Relaxed structures from a DFT study of O on N's site next to O on N's site in Si3N4 (P63/m)

They can include metastable forms, forms that only their symmetry keeps from distorting, and reference structures, such as a clean host or a free molecule. Many lattices were held, and may come from another functional. Learned potentials proposed many of the starting structures, and made any amorphous part.

A supercell with the defect (46 N, 2 O and 36 Si atoms), relaxed in r2SCAN:
84
Lattice="3.8027 -6.5865 -5.8122 3.8027 6.5865 -5.8122 7.6055 0 5.8122" pbc="T T T"
N 6.263 -1.9 -9.448
N 9.989 -0.215 -9.437
N 6.576 2.203 -9.413
Si 5.405 -1.518 -8.002
Si 10.024 -1.171 -7.993
N 5.241 0.201 -7.986
Si 7.393 2.727 -7.975
Si 7.802 -2.672 -6.55
N 9.938 -0.183 -6.565
N 6.223 -1.969 -6.539
Si 5.271 1.165 -6.548
Si 9.791 1.54 -6.529
N 6.645 2.194 -6.507
Si 3.584 -3.924 -5.061
N 3.813 -2.213 -5.085
N 8.611 -2.189 -5.092
N 11.351 -2.105 -5.106
Si 5.39 -1.509 -5.085
Si 12.984 -1.503 -5.074
Si 9.971 -1.101 -5.112
N 5.228 0.225 -5.081
N 12.811 0.22 -5.071
N 8.991 1.988 -5.055
N 4.83 4.424 -5.105
N 7.606 4.405 -5.072
Si 6.225 5.441 -5.097
N 5.158 -4.636 -5.039
Si 7.415 2.691 -5.04
N 3.806 2.218 -3.691
Si 4.01 3.935 -3.652
Si 5.974 -5.08 -3.599
N 7.548 -4.4 -3.635
Si 7.786 -2.69 -3.642
N 6.222 -1.948 -3.63
N 9.973 -0.2 -3.645
Si 5.208 1.184 -3.62
Si 12.794 1.164 -3.617
Si 9.825 1.526 -3.607
N 6.626 2.174 -3.575
N 11.413 2.202 -3.646
N 10.026 4.618 -3.623
N 10.249 -4.386 -3.526
Si 10.036 -1.232 -2.254
N 5.16 -4.58 -2.162
N 8.606 -2.2 -2.204
N 11.437 -2.242 -2.235
N 3.787 -2.138 -2.193
Si 5.389 -1.488 -2.176
Si 2.407 -1.082 -2.225
N 5.222 0.241 -2.162
N 4.825 4.387 -2.185
N 7.604 4.372 -2.151
Si 9.191 5.05 -2.158
Si 11.182 -3.938 -2.133
N 9.031 1.946 -2.114
Si 7.446 2.647 -2.098
O 1.273 1.979 -1.914
N 11.54 2.218 -0.87
N 10.067 -0.331 -0.819
Si 10.016 1.386 -0.751
Si 11.643 3.928 -0.755
Si 8.96 -5.426 -0.705
N 7.58 -4.39 -0.736
N 10.351 -4.401 -0.686
Si 7.799 -2.678 -0.745
N 6.222 -1.951 -0.725
N 2.393 -0.185 -0.737
Si 5.195 1.165 -0.69
Si 2.208 1.522 -0.664
N 3.796 2.201 -0.734
N 10.025 4.583 -0.704
N 6.647 2.149 -0.616
N 8.608 -2.188 0.703
Si 5.391 -1.51 0.738
Si 10.024 -1.206 0.672
N 5.183 0.21 0.755
Si 7.253 2.807 0.887
Si 9.983 1.463 1.513
O 8.72 2.464 1.493
N 9.956 -0.177 2.086
Si 7.813 -2.667 2.169
Si 5.106 1.137 2.224
N 8.617 -2.108 3.603
N 5.173 0.185 3.668

A supercell with the defect (46 N, 2 O and 36 Si atoms), relaxed in HSE06:
84
Lattice="3.8027 -6.5865 -5.8122 3.8027 6.5865 -5.8122 7.6055 0 5.8122" pbc="T T T"
N 6.262 -1.905 -9.45
N 9.991 -0.215 -9.438
N 6.575 2.202 -9.414
Si 5.405 -1.519 -8.003
Si 10.027 -1.171 -7.993
N 5.241 0.201 -7.986
Si 7.392 2.728 -7.975
N 9.942 -0.183 -6.564
Si 7.803 -2.672 -6.549
N 6.224 -1.969 -6.54
Si 5.271 1.164 -6.548
Si 9.791 1.54 -6.528
N 6.646 2.194 -6.507
Si 3.582 -3.924 -5.062
N 3.814 -2.214 -5.087
N 8.614 -2.189 -5.091
N 11.353 -2.107 -5.107
Si 5.39 -1.51 -5.086
Si 12.985 -1.505 -5.075
Si 9.974 -1.102 -5.112
N 5.227 0.224 -5.08
N 12.811 0.219 -5.07
N 8.991 1.987 -5.054
N 4.831 4.425 -5.104
N 7.607 4.405 -5.072
Si 6.228 5.442 -5.098
N 5.157 -4.636 -5.037
Si 7.415 2.692 -5.039
N 3.807 2.219 -3.695
Si 4.012 3.935 -3.652
Si 5.972 -5.079 -3.597
N 7.546 -4.4 -3.634
Si 7.788 -2.691 -3.641
N 6.223 -1.948 -3.631
N 9.976 -0.2 -3.646
Si 5.207 1.184 -3.621
Si 12.793 1.164 -3.617
Si 9.825 1.527 -3.607
N 6.626 2.174 -3.575
N 11.413 2.202 -3.646
N 10.027 4.618 -3.624
N 10.24 -4.38 -3.524
Si 10.038 -1.232 -2.255
N 5.159 -4.582 -2.161
N 8.606 -2.198 -2.202
N 11.438 -2.242 -2.236
N 3.788 -2.138 -2.195
Si 5.39 -1.488 -2.178
Si 2.41 -1.082 -2.227
N 5.222 0.241 -2.162
N 4.825 4.389 -2.184
N 7.605 4.371 -2.15
Si 9.192 5.049 -2.159
Si 11.178 -3.938 -2.133
N 9.031 1.947 -2.114
Si 7.445 2.647 -2.097
O 1.265 1.974 -1.908
N 11.543 2.218 -0.871
N 10.068 -0.329 -0.82
Si 10.02 1.387 -0.754
Si 11.646 3.929 -0.755
Si 8.958 -5.426 -0.704
N 7.579 -4.389 -0.735
N 10.347 -4.399 -0.686
Si 7.8 -2.678 -0.744
N 6.222 -1.95 -0.726
N 2.396 -0.184 -0.738
Si 5.193 1.165 -0.69
Si 2.206 1.523 -0.662
N 3.794 2.201 -0.734
N 10.027 4.583 -0.706
N 6.645 2.15 -0.616
N 8.609 -2.186 0.704
Si 5.392 -1.51 0.738
Si 10.027 -1.205 0.671
N 5.183 0.21 0.756
Si 7.247 2.807 0.889
Si 9.984 1.462 1.512
O 8.709 2.447 1.495
N 9.963 -0.177 2.084
Si 7.815 -2.667 2.169
Si 5.102 1.137 2.225
N 8.619 -2.108 3.603
N 5.173 0.184 3.669

A supercell with the defect (46 N, 2 O and 36 Si atoms), relaxed in PBEsol:
84
Lattice="3.8027 -6.5865 -5.8122 3.8027 6.5865 -5.8122 7.6055 0 5.8122" pbc="T T T"
N 6.28 -1.896 -9.448
N 9.993 -0.201 -9.438
N 6.562 2.201 -9.417
Si 5.415 -1.527 -8.002
Si 10.035 -1.156 -7.993
N 5.232 0.191 -7.985
Si 7.374 2.73 -7.976
N 9.935 -0.165 -6.567
Si 7.821 -2.674 -6.549
N 6.234 -1.978 -6.538
Si 5.253 1.153 -6.546
Si 9.785 1.56 -6.529
N 6.627 2.19 -6.508
Si 3.569 -3.921 -5.066
N 3.814 -2.212 -5.085
N 8.632 -2.191 -5.09
N 11.351 -2.097 -5.118
Si 5.396 -1.523 -5.084
Si 12.991 -1.516 -5.073
Si 9.979 -1.082 -5.113
N 5.217 0.212 -5.079
N 12.808 0.21 -5.073
N 8.981 1.999 -5.053
N 4.846 4.421 -5.103
N 7.607 4.402 -5.071
Si 6.237 5.451 -5.095
N 5.15 -4.624 -5.045
Si 7.395 2.691 -5.039
N 3.799 2.218 -3.681
Si 5.966 -5.064 -3.6
N 7.547 -4.4 -3.638
Si 7.805 -2.694 -3.64
N 6.235 -1.957 -3.63
N 9.978 -0.186 -3.642
Si 5.192 1.171 -3.619
Si 12.783 1.153 -3.618
Si 9.818 1.542 -3.603
N 6.608 2.171 -3.574
N 11.412 2.202 -3.647
Si 4.027 3.934 -3.65
N 10.037 4.606 -3.622
N 10.233 -4.392 -3.532
Si 10.052 -1.222 -2.253
N 5.151 -4.564 -2.163
N 8.623 -2.196 -2.202
N 11.445 -2.245 -2.239
N 3.788 -2.139 -2.194
Si 5.396 -1.504 -2.177
Si 2.417 -1.073 -2.221
N 5.215 0.226 -2.162
N 4.842 4.388 -2.183
N 7.603 4.372 -2.154
Si 9.198 5.033 -2.158
Si 11.182 -3.944 -2.149
N 9.017 1.959 -2.113
Si 7.427 2.65 -2.1
O 1.282 1.964 -1.94
N 11.528 2.216 -0.87
N 10.073 -0.314 -0.815
Si 11.656 3.925 -0.751
Si 8.956 -5.436 -0.709
N 7.583 -4.389 -0.738
N 10.347 -4.405 -0.697
Si 7.818 -2.68 -0.744
N 6.233 -1.962 -0.725
N 2.402 -0.176 -0.734
Si 5.187 1.15 -0.691
Si 9.991 1.406 -0.741
Si 2.209 1.533 -0.665
N 3.801 2.2 -0.735
N 10.034 4.571 -0.702
N 6.636 2.142 -0.618
N 8.624 -2.186 0.706
Si 5.399 -1.529 0.738
Si 10.034 -1.191 0.676
N 5.178 0.193 0.754
Si 7.228 2.817 0.881
Si 9.964 1.477 1.531
O 8.707 2.503 1.508
N 9.954 -0.167 2.094
Si 7.83 -2.67 2.172
Si 5.093 1.12 2.222
N 8.63 -2.108 3.608
N 5.169 0.169 3.668

A supercell with the defect (46 N, 2 O and 36 Si atoms), relaxed in RPBE:
84
Lattice="3.8027 -6.5865 -5.8122 3.8027 6.5865 -5.8122 7.6055 0 5.8122" pbc="T T T"
N 6.282 -1.888 -9.447
N 9.987 -0.204 -9.437
N 6.565 2.199 -9.416
Si 5.416 -1.524 -8.002
Si 10.031 -1.158 -7.992
N 5.236 0.194 -7.985
Si 7.377 2.729 -7.976
N 9.927 -0.167 -6.567
Si 7.817 -2.674 -6.549
N 6.234 -1.975 -6.538
Si 5.257 1.156 -6.545
Si 9.784 1.557 -6.529
N 6.633 2.186 -6.507
Si 3.57 -3.921 -5.065
N 3.813 -2.211 -5.084
N 8.626 -2.189 -5.091
N 11.349 -2.095 -5.119
Si 5.396 -1.519 -5.084
Si 12.99 -1.512 -5.073
Si 9.973 -1.083 -5.113
N 5.222 0.215 -5.078
N 12.812 0.213 -5.073
N 8.982 1.996 -5.052
N 4.842 4.424 -5.103
N 7.607 4.402 -5.071
Si 6.234 5.45 -5.095
N 5.149 -4.629 -5.045
Si 7.399 2.69 -5.038
N 3.801 2.218 -3.677
Si 5.966 -5.067 -3.6
N 7.548 -4.401 -3.639
Si 7.801 -2.693 -3.641
N 6.234 -1.952 -3.63
N 9.971 -0.188 -3.642
Si 5.196 1.173 -3.618
Si 12.786 1.155 -3.618
Si 9.817 1.54 -3.601
N 6.614 2.167 -3.573
N 11.411 2.202 -3.646
Si 4.024 3.935 -3.649
N 10.036 4.611 -3.621
N 10.242 -4.396 -3.533
Si 10.049 -1.226 -2.255
N 5.151 -4.568 -2.164
N 8.619 -2.196 -2.203
N 11.446 -2.245 -2.238
N 3.787 -2.139 -2.194
Si 5.396 -1.501 -2.176
Si 2.413 -1.074 -2.221
N 5.22 0.228 -2.162
N 4.838 4.388 -2.183
N 7.602 4.372 -2.153
Si 9.197 5.036 -2.157
Si 11.182 -3.945 -2.146
N 9.019 1.954 -2.108
Si 7.431 2.647 -2.098
O 1.28 1.952 -1.946
N 11.53 2.218 -0.869
N 10.066 -0.319 -0.817
Si 11.652 3.928 -0.751
Si 8.957 -5.435 -0.708
N 7.582 -4.389 -0.738
N 10.348 -4.405 -0.695
Si 7.815 -2.678 -0.744
N 6.233 -1.957 -0.725
N 2.399 -0.178 -0.733
Si 5.19 1.151 -0.691
Si 9.997 1.4 -0.739
Si 2.208 1.529 -0.666
N 3.8 2.199 -0.736
N 10.033 4.576 -0.702
N 6.642 2.136 -0.618
N 8.618 -2.182 0.706
Si 5.399 -1.526 0.738
Si 10.03 -1.191 0.677
N 5.182 0.195 0.755
Si 7.232 2.816 0.879
Si 9.971 1.471 1.523
O 8.719 2.501 1.487
N 9.945 -0.167 2.095
Si 7.826 -2.668 2.172
Si 5.097 1.122 2.222
N 8.624 -2.103 3.608
N 5.173 0.172 3.668
